Relaxed structures from a DFT study of these cases:
- AlCl3 adsorbed on a full inhibitor layer of (dimethylamino)trimethylsilane (bound by SiMe3(NMe2) → SiC5H14N* + ½ H2; 2.0 per nm²) on bare W(110)
- the reaction AlCl3 → AlCl2* + Cl* at a full inhibitor layer of (dimethylamino)trimethylsilane (bound by SiMe3(NMe2) → SiC5H14N* + ½ H2; 2.0 per nm²) on bare W(110)
- the reaction [C5H14NSi]* + AlCl3 → Cl* + [C5H14NSi]AlCl2* at a full inhibitor layer of (dimethylamino)trimethylsilane (bound by SiMe3(NMe2) → SiC5H14N* + ½ H2; 2.0 per nm²) on bare W(110)
- AlCl3 adsorbed on a full inhibitor layer of (dimethylamino)trimethylsilane (bound by SiMe3(NMe2) → SiC5H14N* + ½ H2; 2.0 per nm²), less one molecule per cell, on bare W(110)
- the reaction AlCl3 → AlCl2* + Cl* at a full inhibitor layer of (dimethylamino)trimethylsilane (bound by SiMe3(NMe2) → SiC5H14N* + ½ H2; 2.0 per nm²), less one molecule per cell, on bare W(110)

They can include metastable forms and reference structures, such as a clean host or a free molecule. Learned potentials proposed many of the starting structures, and made any amorphous part.

A slab (AlC15Cl3H42N3Si3W84), relaxed in r2SCAN+rVV10 with the first 42 atoms held:
151
Lattice="12.9382 0 0 -5.9863 11.47 0 0 0 27.5" pbc="T T F"
W 3.862 0.273 6
W 11.586 0.819 6
W 6.373 1.365 6
W 1.159 1.912 6
W 8.883 2.458 6
W 3.669 3.004 6
W -1.545 3.55 6
W 6.179 4.096 6
W 0.965 4.643 6
W 8.69 5.189 6
W 3.476 5.735 6
W -1.738 6.281 6
W 5.986 6.827 6
W 0.772 7.374 6
W 8.497 7.92 6
W 3.283 8.466 6
W -1.931 9.012 6
W 5.793 9.558 6
W 0.579 10.104 6
W -4.635 10.651 6
W 3.09 11.197 6
W 0 0 8.235
W 7.724 0.546 8.235
W 2.51 1.092 8.235
W 10.235 1.639 8.235
W 5.021 2.185 8.235
W -0.193 2.731 8.235
W 7.531 3.277 8.235
W 2.317 3.823 8.235
W 10.042 4.37 8.235
W 4.828 4.916 8.235
W -0.386 5.462 8.235
W 7.338 6.008 8.235
W 2.124 6.554 8.235
W -3.09 7.101 8.235
W 4.635 7.647 8.235
W -0.579 8.193 8.235
W 7.145 8.739 8.235
W 1.931 9.285 8.235
W -3.283 9.832 8.235
W 4.441 10.378 8.235
W -0.772 10.924 8.235
W 5.802 9.55 10.435
W 3.866 0.274 10.472
W 11.587 0.825 10.474
W 6.371 1.38 10.463
W 1.161 1.909 10.474
W 8.89 2.463 10.492
W 3.661 2.989 10.475
W -1.529 3.561 10.483
W 6.184 4.111 10.475
W 0.957 4.636 10.474
W 8.689 5.182 10.488
W 3.469 5.731 10.46
W -1.747 6.265 10.48
W 5.977 6.825 10.465
W 0.771 7.376 10.489
W 8.488 7.903 10.473
W 3.275 8.471 10.474
W -1.935 9.013 10.462
W 0.586 10.11 10.487
W -4.624 10.669 10.476
W 3.074 11.188 10.476
W 10.274 1.645 12.613
W 5.076 2.162 12.607
W 2.336 3.812 12.586
W 4.803 4.905 12.619
W 2.128 6.552 12.608
W -3.132 7.101 12.621
W 4.59 7.673 12.588
W -0.613 8.211 12.6
W 7.122 8.757 12.594
W -3.279 9.81 12.602
W 4.422 10.348 12.604
W -0.742 10.925 12.606
W -5.963 11.467 12.606
W 7.772 0.522 12.679
W -0.178 2.707 12.683
W 7.564 3.257 12.671
W 9.976 4.394 12.743
W -0.417 5.456 12.711
W 7.282 6.058 12.724
W 2.523 1.088 12.771
W 1.871 9.241 12.817
C 9.459 0.267 14.322
H 4.263 10.883 14.495
H 0.802 3.105 14.647
H 7.929 3.27 14.722
C 8.905 3.873 14.686
H 10.037 1.127 14.766
H 4.872 5.58 14.866
H 6.765 10.706 14.933
H 4.509 1.942 15.106
N 6.946 6.02 15.074
N 2.638 0.953 15.187
H 9.555 3.178 15.236
H 5.766 7.764 15.213
N 1.871 9.408 15.208
H -3.385 10.293 15.198
H -1.771 11.031 15.172
H -0.802 2.564 15.303
H 5.91 4.164 15.26
Cl -0.363 5.824 15.252
H -2.934 7.25 15.327
H 7.512 8.056 15.269
C 5.755 5.226 15.448
H 2.404 7.371 15.433
H -0.178 9.915 15.399
H 6.221 0.837 15.477
H 3.15 2.995 15.527
H 0.169 8.186 15.487
H 3.769 8.498 15.476
C 0.261 2.704 15.551
C 6.716 7.384 15.6
C -2.776 11.119 15.588
C 3.57 2.001 15.674
Si 2.396 11.081 15.713
Si 8.447 5.291 15.813
C 2.738 8.348 15.793
C 0.519 9.175 15.779
C 6.972 11.09 15.945
Si 1.066 1.15 16.1
C -3.326 6.693 16.186
C 6.973 0.698 16.251
H 6.005 11.331 16.396
H 7.398 1.682 16.476
H 5.487 5.375 16.502
H 7.404 10.26 16.512
H 3.806 1.86 16.737
Al 0.324 4.279 16.697
H -2.477 6.296 16.742
H 6.672 7.385 16.699
H -2.711 11.024 16.681
H -3.837 7.402 16.844
H 2.679 8.349 16.887
H 0.547 9.218 16.877
H 4.313 10.254 17.138
H 6.509 0.319 17.165
Cl 2.258 4.948 17.346
C 3.446 10.904 17.258
H 7.255 3.792 17.453
C 7.98 4.607 17.498
H 9.789 0.424 17.559
C 1.454 1.257 17.933
H 8.889 4.222 17.97
H 2.85 10.514 18.088
H 2.033 2.14 18.21
H 7.577 5.377 18.162
H 1.963 0.374 18.324
Cl -1.098 4.255 18.293
H 0.496 1.332 18.459

A slab (AlC15Cl3H42N3Si3W84), relaxed in r2SCAN+rVV10 with the first 42 atoms held:
151
Lattice="12.9382 0 0 -5.9863 11.47 0 0 0 27.5" pbc="T T F"
W 3.862 0.273 6
W 11.586 0.819 6
W 6.373 1.365 6
W 1.159 1.912 6
W 8.883 2.458 6
W 3.669 3.004 6
W -1.545 3.55 6
W 6.179 4.096 6
W 0.965 4.643 6
W 8.69 5.189 6
W 3.476 5.735 6
W -1.738 6.281 6
W 5.986 6.827 6
W 0.772 7.374 6
W 8.497 7.92 6
W 3.283 8.466 6
W -1.931 9.012 6
W 5.793 9.558 6
W 0.579 10.104 6
W -4.635 10.651 6
W 3.09 11.197 6
W 0 0 8.235
W 7.724 0.546 8.235
W 2.51 1.092 8.235
W 10.235 1.639 8.235
W 5.021 2.185 8.235
W -0.193 2.731 8.235
W 7.531 3.277 8.235
W 2.317 3.823 8.235
W 10.042 4.37 8.235
W 4.828 4.916 8.235
W -0.386 5.462 8.235
W 7.338 6.008 8.235
W 2.124 6.554 8.235
W -3.09 7.101 8.235
W 4.635 7.647 8.235
W -0.579 8.193 8.235
W 7.145 8.739 8.235
W 1.931 9.285 8.235
W -3.283 9.832 8.235
W 4.441 10.378 8.235
W -0.772 10.924 8.235
W -1.945 9.018 10.437
W 3.867 0.271 10.464
W 11.597 0.827 10.48
W 6.368 1.378 10.463
W 1.161 1.892 10.476
W 8.883 2.474 10.486
W 3.662 2.988 10.476
W -1.529 3.561 10.481
W 6.196 4.11 10.474
W 0.956 4.623 10.495
W 8.68 5.189 10.488
W 3.488 5.727 10.451
W -1.753 6.259 10.485
W 5.981 6.827 10.464
W 0.771 7.378 10.461
W 8.489 7.906 10.475
W 3.28 8.473 10.476
W 5.801 9.561 10.46
W 0.587 10.12 10.475
W -4.623 10.659 10.465
W 3.076 11.192 10.477
W 12.901 0.008 12.639
W 10.213 1.645 12.564
W 5.089 2.147 12.603
W 2.302 3.708 12.614
W 4.817 4.939 12.613
W -3.116 7.101 12.629
W 4.614 7.718 12.592
W -0.621 8.198 12.604
W 7.107 8.797 12.617
W -3.271 9.818 12.58
W -0.703 10.902 12.6
W 7.759 0.508 12.711
W 2.577 1.083 12.734
W 7.549 3.278 12.669
W -0.382 5.519 12.653
W 7.268 6.084 12.725
W 2.18 6.515 12.67
W 4.37 10.363 12.677
W -0.171 2.662 12.819
W 9.974 4.37 12.777
W 1.892 9.193 12.751
C 9.313 0.437 14.378
Cl 3.118 5.004 14.538
H 12.539 0.085 14.627
H 10.025 1.315 14.559
Cl -1.033 4.246 14.642
Al 0.706 7.359 14.63
H 4.002 10.995 14.618
C -0.212 1.222 14.652
H 7.724 3.654 14.726
C 8.811 3.975 14.673
H -2.64 7.482 14.794
H -2.162 10.469 14.943
H 7.955 8.33 15.049
N 2.683 0.777 15.126
N 7.205 6.347 15.137
H -3.93 10.218 15.058
H 4.753 1.106 15.2
H 11.799 1.508 15.163
H 9.324 3.198 15.249
H 6.185 8.194 15.223
H 5.136 6.223 15.449
C -3.086 10.813 15.43
H 3.774 2.563 15.504
H 5.962 4.66 15.53
C 7.148 7.769 15.532
C 3.85 1.493 15.688
H 6.551 1.89 15.693
Si 8.73 5.55 15.673
C -2.882 6.861 15.682
C 6.037 5.716 15.792
Si 1.138 1.353 15.911
H 0.23 9.523 15.942
H 1.476 3.851 16.042
H -1.929 6.427 15.988
H 2.882 8.606 15.993
Si 8.572 0.479 16.171
C 7.243 1.74 16.52
H -3.164 7.589 16.452
H -2.979 10.629 16.506
H 7.238 7.888 16.622
H 7.714 2.694 16.742
C 1.311 3.017 16.715
Cl 0.684 6.68 16.675
N 2.011 10.425 16.692
H 3.944 1.315 16.769
C 2.919 9.303 16.843
C 0.608 10.095 16.804
H 6.1 5.822 16.882
H 3.949 9.659 16.923
H 0.006 11.003 16.857
H 10.421 1.936 17.005
H -5.499 10.652 17.034
H 10.881 0.24 17.115
C 10.048 0.933 17.24
H 0.37 3.213 17.238
C 0.779 0.188 17.348
H 6.688 1.435 17.411
H 2.101 3.016 17.471
C 8.621 5.141 17.51
H 2.68 8.736 17.749
H 0.426 9.498 17.704
H 7.82 4.454 17.781
H 9.567 4.68 17.813
H -0.047 0.608 17.928
H 1.629 0.097 18.029
H 8.505 6.047 18.112
H 9.758 0.924 18.294

A slab (AlC15Cl3H42N3Si3W84), relaxed in r2SCAN+rVV10 with the first 42 atoms held:
151
Lattice="12.9382 0 0 -5.9863 11.47 0 0 0 27.5" pbc="T T F"
W 3.862 0.273 6
W 11.586 0.819 6
W 6.373 1.365 6
W 1.159 1.912 6
W 8.883 2.458 6
W 3.669 3.004 6
W -1.545 3.55 6
W 6.179 4.096 6
W 0.965 4.643 6
W 8.69 5.189 6
W 3.476 5.735 6
W -1.738 6.281 6
W 5.986 6.827 6
W 0.772 7.374 6
W 8.497 7.92 6
W 3.283 8.466 6
W -1.931 9.012 6
W 5.793 9.558 6
W 0.579 10.104 6
W -4.635 10.651 6
W 3.09 11.197 6
W 0 0 8.235
W 7.724 0.546 8.235
W 2.51 1.092 8.235
W 10.235 1.639 8.235
W 5.021 2.185 8.235
W -0.193 2.731 8.235
W 7.531 3.277 8.235
W 2.317 3.823 8.235
W 10.042 4.37 8.235
W 4.828 4.916 8.235
W -0.386 5.462 8.235
W 7.338 6.008 8.235
W 2.124 6.554 8.235
W -3.09 7.101 8.235
W 4.635 7.647 8.235
W -0.579 8.193 8.235
W 7.145 8.739 8.235
W 1.931 9.285 8.235
W -3.283 9.832 8.235
W 4.441 10.378 8.235
W -0.772 10.924 8.235
W 3.683 3 10.445
W 5.803 9.55 10.445
W 3.868 0.258 10.479
W 11.587 0.821 10.479
W 6.368 1.369 10.461
W 1.18 1.921 10.47
W 8.887 2.458 10.484
W -1.54 3.565 10.461
W 6.187 4.118 10.473
W 0.954 4.637 10.474
W 8.686 5.182 10.487
W 3.474 5.725 10.467
W -1.746 6.274 10.472
W 5.978 6.829 10.468
W 0.771 7.38 10.489
W 8.487 7.909 10.474
W 3.274 8.473 10.483
W -1.933 9.014 10.483
W 0.576 10.102 10.514
W -4.642 10.661 10.459
W 3.07 11.184 10.471
W 0.01 0.006 12.644
W 2.53 1.105 12.621
W 10.249 1.643 12.61
W 5.056 2.181 12.594
W 2.313 3.869 12.634
W 4.788 4.916 12.623
W 2.135 6.603 12.614
W -3.127 7.021 12.61
W 4.604 7.667 12.6
W 7.14 8.762 12.609
W -3.317 9.783 12.625
W 4.45 10.375 12.616
W 7.765 0.501 12.679
W -0.199 2.675 12.688
W 7.538 3.254 12.652
W 9.979 4.36 12.738
W -0.393 5.436 12.677
W 7.294 6.055 12.746
W -0.589 8.138 12.677
W -0.719 10.973 12.667
W 1.918 9.228 12.825
C 9.413 0.293 14.316
C 0.664 3.983 14.327
Cl -1.715 9.647 14.55
H 4.251 10.948 14.502
C 8.862 3.755 14.627
H 1.766 4.114 14.616
H 2.308 0.478 14.675
H 7.792 3.338 14.673
H 9.969 1.16 14.762
H 0.171 4.88 14.789
H 3.094 2.125 14.972
Si 0.03 2.364 15.141
H 5.047 5.803 15.077
N 7.15 6.065 15.124
H 9.384 2.964 15.171
H -2.779 7.143 15.178
H 3.286 7.505 15.346
H 6.179 7.93 15.307
H 7.946 8.027 15.326
H 4.298 8.953 15.251
N 2.199 9.311 15.277
C 2.61 1.258 15.427
H 5.958 4.307 15.377
H 5.932 0.289 15.49
C 5.922 5.374 15.595
C 7.09 7.443 15.668
H 0.9 7.69 15.683
C 3.394 8.536 15.698
Si 2.364 11.067 15.717
Si 8.621 5.208 15.767
H 0.17 9.287 15.911
C -2.943 6.451 16.01
C 1.075 8.708 16.04
H -5.327 11.139 15.998
H 3.343 0.767 16.069
C 6.751 0.416 16.196
N 1.413 1.65 16.196
H -1.742 3.651 16.181
H -1.992 5.933 16.16
H 6.935 1.492 16.272
C -1.231 2.735 16.482
H 2.154 5.296 16.469
H 10.953 1.952 16.578
H 5.775 5.51 16.673
C 0.876 0.387 16.799
H 7.068 7.431 16.767
H 3.494 8.528 16.79
H -3.146 7.047 16.905
H 0.531 5.075 17.145
H 1.32 8.668 17.109
H 4.457 10.899 17.123
H 6.441 0.071 17.188
C 1.592 4.86 17.301
C 3.41 11.172 17.275
H -0.023 0.593 17.375
H -0.793 2.891 17.471
H 7.46 3.789 17.485
C 8.238 4.556 17.483
H -4.364 11.433 17.473
Al 2.018 2.983 17.643
H 9.366 0.728 17.655
Cl 4.165 2.738 17.743
H 9.148 4.107 17.893
H 3.008 10.536 18.068
H 7.932 5.343 18.179
H 1.896 5.4 18.205
Cl 1.091 2.242 19.43

A slab (AlC10Cl3H28N2Si2W84), relaxed in r2SCAN+rVV10 with the first 42 atoms held:
130
Lattice="12.9382 0 0 -5.9863 11.47 0 0 0 25" pbc="T T F"
W 3.862 0.273 6
W 11.586 0.819 6
W 6.373 1.365 6
W 1.159 1.912 6
W 8.883 2.458 6
W 3.669 3.004 6
W -1.545 3.55 6
W 6.179 4.096 6
W 0.965 4.643 6
W 8.69 5.189 6
W 3.476 5.735 6
W -1.738 6.281 6
W 5.986 6.827 6
W 0.772 7.374 6
W 8.497 7.92 6
W 3.283 8.466 6
W -1.931 9.012 6
W 5.793 9.558 6
W 0.579 10.104 6
W -4.635 10.651 6
W 3.09 11.197 6
W 0 0 8.235
W 7.724 0.546 8.235
W 2.51 1.092 8.235
W 10.235 1.639 8.235
W 5.021 2.185 8.235
W -0.193 2.731 8.235
W 7.531 3.277 8.235
W 2.317 3.823 8.235
W 10.042 4.37 8.235
W 4.828 4.916 8.235
W -0.386 5.462 8.235
W 7.338 6.008 8.235
W 2.124 6.554 8.235
W -3.09 7.101 8.235
W 4.635 7.647 8.235
W -0.579 8.193 8.235
W 7.145 8.739 8.235
W 1.931 9.285 8.235
W -3.283 9.832 8.235
W 4.441 10.378 8.235
W -0.772 10.924 8.235
W 3.867 0.269 10.471
W 11.57 0.824 10.461
W 6.367 1.374 10.457
W 1.167 1.904 10.491
W 8.88 2.46 10.479
W 3.665 2.998 10.476
W -1.539 3.562 10.47
W 6.187 4.115 10.47
W 0.956 4.637 10.48
W 8.689 5.185 10.491
W 3.468 5.723 10.464
W -1.743 6.275 10.476
W 5.983 6.834 10.465
W 0.774 7.377 10.485
W 8.491 7.907 10.476
W 3.282 8.47 10.48
W -1.932 9.014 10.464
W 5.808 9.555 10.452
W 0.581 10.105 10.487
W -4.625 10.654 10.466
W 3.07 11.177 10.47
W 10.234 1.618 12.614
W 5.097 2.171 12.583
W 4.829 4.912 12.612
W 2.124 6.517 12.617
W -3.109 7.102 12.627
W 4.59 7.654 12.595
W -0.6 8.185 12.619
W 7.129 8.777 12.614
W -3.299 9.837 12.621
W 4.442 10.362 12.62
W -0.758 10.914 12.619
W 7.765 0.499 12.656
W 2.523 1.065 12.702
W -0.285 2.737 12.657
W 7.561 3.255 12.665
W 2.381 3.817 12.658
W 9.96 4.38 12.711
W -0.381 5.485 12.684
W 7.288 6.065 12.729
W -5.958 11.469 12.671
W 1.877 9.219 12.816
C 9.374 0.265 14.316
H 4.155 10.885 14.54
C 8.904 3.818 14.644
H 7.885 3.316 14.734
H 9.92 1.108 14.816
Cl -0.584 4.178 14.789
Al 0.583 1.257 14.855
Cl 2.565 2.509 14.973
H -2.847 7.344 15.043
H 5.042 5.763 15.107
N 7.133 6.099 15.105
H 9.541 3.096 15.172
N 1.893 9.314 15.181
H 6.061 7.909 15.289
H 7.821 8.109 15.258
H 5.726 0.318 15.355
H 6.014 4.298 15.361
H 2.773 7.412 15.444
H -0.232 9.423 15.352
H 0.458 7.799 15.511
H 3.925 8.753 15.455
C 5.945 5.36 15.598
C 7.008 7.48 15.63
Si 2.17 11.071 15.615
Si 8.655 5.318 15.717
C 2.934 8.439 15.785
C 0.602 8.854 15.764
C -2.968 6.634 15.878
C 6.56 0.478 16.039
H 6.755 1.554 16.043
H -1.995 6.164 16.031
H 5.825 5.486 16.681
H 7.019 7.489 16.729
H -3.195 7.244 16.76
Cl -0.038 1.067 16.884
H 2.881 8.471 16.879
H 0.613 8.957 16.858
H 6.259 0.187 17.051
H 4.155 10.735 17.129
C 3.143 11.134 17.218
H 9.226 0.715 17.51
H 7.646 3.905 17.535
C 8.362 4.728 17.477
H 9.314 4.361 17.875
H 2.634 10.618 18.036
H 8.022 5.524 18.145

A slab (AlC10Cl3H28N2Si2W84), relaxed in r2SCAN+rVV10 with the first 42 atoms held:
130
Lattice="12.9382 0 0 -5.9863 11.47 0 0 0 25" pbc="T T F"
W 3.862 0.273 6
W 11.586 0.819 6
W 6.373 1.365 6
W 1.159 1.912 6
W 8.883 2.458 6
W 3.669 3.004 6
W -1.545 3.55 6
W 6.179 4.096 6
W 0.965 4.643 6
W 8.69 5.189 6
W 3.476 5.735 6
W -1.738 6.281 6
W 5.986 6.827 6
W 0.772 7.374 6
W 8.497 7.92 6
W 3.283 8.466 6
W -1.931 9.012 6
W 5.793 9.558 6
W 0.579 10.104 6
W -4.635 10.651 6
W 3.09 11.197 6
W 0 0 8.235
W 7.724 0.546 8.235
W 2.51 1.092 8.235
W 10.235 1.639 8.235
W 5.021 2.185 8.235
W -0.193 2.731 8.235
W 7.531 3.277 8.235
W 2.317 3.823 8.235
W 10.042 4.37 8.235
W 4.828 4.916 8.235
W -0.386 5.462 8.235
W 7.338 6.008 8.235
W 2.124 6.554 8.235
W -3.09 7.101 8.235
W 4.635 7.647 8.235
W -0.579 8.193 8.235
W 7.145 8.739 8.235
W 1.931 9.285 8.235
W -3.283 9.832 8.235
W 4.441 10.378 8.235
W -0.772 10.924 8.235
W -1.92 9.003 10.444
W 3.865 0.265 10.473
W 11.58 0.817 10.478
W 6.365 1.38 10.458
W 1.155 1.899 10.478
W 8.885 2.458 10.486
W 3.666 2.997 10.47
W -1.538 3.546 10.469
W 6.184 4.116 10.473
W 0.964 4.642 10.47
W 8.685 5.183 10.487
W 3.473 5.73 10.465
W -1.746 6.266 10.471
W 5.981 6.833 10.471
W 0.782 7.383 10.481
W 8.491 7.911 10.485
W 3.279 8.466 10.473
W 5.81 9.559 10.458
W 0.58 10.112 10.487
W -4.631 10.668 10.478
W 3.071 11.184 10.47
W 10.248 1.635 12.625
W 5.072 2.194 12.595
W -0.214 2.741 12.617
W 2.311 3.836 12.612
W 4.81 4.921 12.617
W -0.406 5.45 12.622
W 2.118 6.543 12.624
W -3.101 7.088 12.624
W 4.597 7.664 12.603
W -0.614 8.193 12.606
W 7.149 8.754 12.615
W -3.265 9.819 12.636
W 4.398 10.349 12.593
W -0.754 10.926 12.624
W 0.004 0.029 12.72
W 7.754 0.513 12.654
W 2.533 1.097 12.72
W 7.556 3.258 12.663
W 9.996 4.363 12.732
W 7.308 6.046 12.745
W 1.873 9.218 12.809
C 9.36 0.253 14.315
H 4.09 10.835 14.525
C 8.927 3.758 14.637
H 7.883 3.295 14.707
H 9.934 1.065 14.827
Al -3.906 10.906 14.968
H 5.096 5.806 15.13
N 7.197 6.069 15.118
H -2.737 7.225 15.146
Cl 2.797 1.614 15.243
H 9.514 3.004 15.176
N 1.875 9.32 15.172
H 5.668 0.258 15.331
H 6.211 7.933 15.301
H 7.985 8.035 15.319
H -0.258 9.401 15.342
Cl 6.82 11.301 15.324
H 6.015 4.307 15.368
H 2.773 7.427 15.444
H 0.457 7.789 15.508
H 3.916 8.777 15.456
C 5.985 5.369 15.613
Si 2.13 11.078 15.608
Si 8.697 5.242 15.738
C 7.129 7.451 15.657
C 2.925 8.457 15.78
C 0.585 8.846 15.754
C -2.847 6.461 15.929
C 6.502 0.463 16.005
H 6.66 1.545 15.977
H -1.902 5.911 15.96
H 5.877 5.492 16.697
H 7.117 7.448 16.755
H 0.589 8.957 16.846
Cl -3.224 9.979 16.79
H -2.967 7.009 16.869
H 2.867 8.49 16.874
H 6.2 0.188 17.021
H 4.1 10.769 17.146
C 3.084 11.16 17.222
H 9.146 0.744 17.51
H 7.611 3.819 17.51
C 8.352 4.62 17.478
H 9.286 4.222 17.887
H 2.57 10.643 18.036
H 8.025 5.416 18.153

A slab (AlC10Cl3H28N2Si2W84), relaxed in r2SCAN+rVV10 with the first 42 atoms held:
130
Lattice="12.9382 0 0 -5.9863 11.47 0 0 0 25" pbc="T T F"
W 3.862 0.273 6
W 11.586 0.819 6
W 6.373 1.365 6
W 1.159 1.912 6
W 8.883 2.458 6
W 3.669 3.004 6
W -1.545 3.55 6
W 6.179 4.096 6
W 0.965 4.643 6
W 8.69 5.189 6
W 3.476 5.735 6
W -1.738 6.281 6
W 5.986 6.827 6
W 0.772 7.374 6
W 8.497 7.92 6
W 3.283 8.466 6
W -1.931 9.012 6
W 5.793 9.558 6
W 0.579 10.104 6
W -4.635 10.651 6
W 3.09 11.197 6
W 0 0 8.235
W 7.724 0.546 8.235
W 2.51 1.092 8.235
W 10.235 1.639 8.235
W 5.021 2.185 8.235
W -0.193 2.731 8.235
W 7.531 3.277 8.235
W 2.317 3.823 8.235
W 10.042 4.37 8.235
W 4.828 4.916 8.235
W -0.386 5.462 8.235
W 7.338 6.008 8.235
W 2.124 6.554 8.235
W -3.09 7.101 8.235
W 4.635 7.647 8.235
W -0.579 8.193 8.235
W 7.145 8.739 8.235
W 1.931 9.285 8.235
W -3.283 9.832 8.235
W 4.441 10.378 8.235
W -0.772 10.924 8.235
W -4.618 10.645 10.446
W 3.87 0.281 10.48
W 11.576 0.83 10.466
W 6.374 1.376 10.453
W 1.164 1.911 10.497
W 8.881 2.462 10.483
W 3.665 3.001 10.484
W -1.539 3.549 10.47
W 6.183 4.112 10.479
W 0.951 4.637 10.472
W 8.689 5.183 10.486
W 3.469 5.73 10.468
W -1.745 6.269 10.473
W 5.981 6.829 10.469
W 0.782 7.386 10.482
W 8.49 7.901 10.474
W 3.28 8.472 10.479
W -1.929 9.015 10.464
W 5.805 9.552 10.45
W 0.58 10.108 10.49
W 3.075 11.18 10.469
W 7.75 0.503 12.65
W 10.243 1.63 12.599
W 5.077 2.204 12.632
W 2.337 3.854 12.646
W 4.845 4.964 12.615
W -0.405 5.457 12.607
W 2.129 6.534 12.624
W -3.096 7.089 12.62
W 4.594 7.664 12.606
W -0.59 8.185 12.622
W 7.13 8.767 12.611
W -3.287 9.83 12.614
W 4.435 10.357 12.624
W -0.757 10.906 12.62
W -5.957 11.456 12.64
W 2.503 1.042 12.693
W -0.232 2.733 12.73
W 7.546 3.262 12.666
W 9.988 4.39 12.707
W 7.314 6.062 12.751
W 1.886 9.227 12.818
C 9.363 0.288 14.306
H 4.13 10.902 14.541
Cl 3.366 2.441 14.598
C 8.958 3.781 14.63
H 7.927 3.296 14.719
H 9.905 1.12 14.817
Al 0.561 0.822 14.972
N 7.225 6.099 15.131
H -2.679 7.227 15.121
H 9.575 3.043 15.16
H 5.126 5.831 15.164
N 1.922 9.328 15.185
H 6.236 7.959 15.33
H 8.003 8.076 15.318
H 5.675 0.223 15.356
Cl -0.094 2.934 15.392
H 6.053 4.334 15.395
H -0.206 9.364 15.353
H 2.863 7.457 15.452
H 0.542 7.77 15.543
H 3.974 8.832 15.46
C 6.019 5.397 15.64
Si 2.147 11.093 15.601
Si 8.728 5.263 15.73
C 7.161 7.482 15.672
C 2.992 8.489 15.79
C 0.647 8.833 15.777
C -2.817 6.49 15.925
C 6.509 0.447 16.023
H 6.645 1.532 15.989
H -1.875 5.938 16
H 5.924 5.519 16.725
H 7.161 7.475 16.771
H -2.96 7.053 16.853
H 2.938 8.522 16.884
H 0.652 8.957 16.868
Cl -5.082 11.427 16.893
H 6.233 0.17 17.047
H 4.152 10.851 17.115
C 3.125 11.211 17.201
H 9.16 0.799 17.483
H 7.667 3.836 17.511
C 8.405 4.64 17.475
H 9.345 4.241 17.869
H 2.64 10.684 18.027
H 8.083 5.43 18.159
